Relaxed surfaces of Cu2MgSiSe2S2 (C2)

Miller indices refer to the conventional cell with roughly a = 11.9 Å, b = 5.6 Å, c = 5.6 Å, beta = 116.9°. A slab's termination, or an adsorbate's site, needn't be the most stable one. Unless it was free, the lattice is the bulk crystal's, which may come from another functional.

A (100) slab (6 Cu, 3 Mg, 6 S, 6 Se and 3 Si atoms), relaxed in r2SCAN:
24
Lattice="5.5291 0 0 0 5.5405 0 0 0 30.1386" pbc="T T F"
Cu 5.484 0.077 8.231
Se 1.334 1.833 8.322
S 4.113 4.023 8.496
Mg 2.788 0.183 9.778
Si 5.447 2.935 9.786
S 4.283 1.672 11.1
Se 1.23 4.198 11.184
Cu 0.018 0.343 12.447
Cu 2.793 2.794 12.417
Se 4.005 4.483 13.696
S 1.509 1.458 13.762
Si 2.697 0.223 15.069
Mg 0.078 2.993 15.069
Se 4.005 1.503 16.442
S 1.509 4.528 16.377
Cu 0.018 0.102 17.691
Cu 2.793 3.192 17.721
Se 1.23 1.788 18.954
S 4.283 4.313 19.038
Mg 2.788 0.262 20.361
Si 5.447 3.05 20.353
S 4.113 1.962 21.642
Se 1.334 4.153 21.817
Cu 5.484 0.368 21.907

A (100) slab (6 Cu, 3 Mg, 6 S, 6 Se and 3 Si atoms), relaxed in r2SCAN with the first 8 atoms held:
24
Lattice="5.5291 0 0 0 5.5405 0 0 0 28.8729" pbc="T T F"
Cu 0 0.342 12.438
Cu 2.765 2.799 12.43
Se 3.992 4.483 13.696
S 1.489 1.453 13.763
Si 2.683 0.223 15.069
Mg 0.065 2.993 15.069
Se 3.992 1.502 16.443
S 1.489 4.532 16.375
Cu 2.472 3.501 7.838
Cu 0.662 5.029 7.798
Se 1.077 1.753 8.155
S 4.263 4.329 8.603
Mg 2.638 0.265 9.727
Si 5.406 2.958 9.821
S 4.224 1.668 11.056
Se 1.226 4.182 11.197
Cu 5.519 0.091 17.774
Cu 2.745 3.178 17.783
Se 1.223 1.771 18.969
S 4.241 4.293 19.046
Si 5.415 3.027 20.435
Mg 2.79 0.258 20.48
S 4.224 1.841 21.65
Se 1.156 4.285 21.777

A (100) slab (6 Cu, 3 Mg, 6 S, 6 Se and 3 Si atoms), relaxed in r2SCAN with the first 8 atoms held:
24
Lattice="5.5291 0 0 0 5.5405 0 0 0 28.8729" pbc="T T F"
Cu 0 0.342 12.438
Cu 2.765 2.799 12.43
Se 3.992 4.483 13.696
S 1.489 1.453 13.763
Si 2.683 0.223 15.069
Mg 0.065 2.993 15.069
Se 3.992 1.502 16.443
S 1.489 4.532 16.375
Cu 2.541 3.062 8.003
Cu 0.809 4.682 8.1
Se 0.958 1.5 8.17
S 4.189 4.267 8.489
Si 5.43 2.955 9.749
Mg 2.698 0.225 9.801
S 4.243 1.69 11.054
Se 1.203 4.164 11.216
Cu 5.525 0.096 17.768
Cu 2.744 3.178 17.777
Se 1.226 1.771 18.971
S 4.243 4.294 19.041
Si 5.414 3.029 20.433
Mg 2.793 0.255 20.477
S 4.221 1.841 21.642
Se 1.155 4.289 21.771
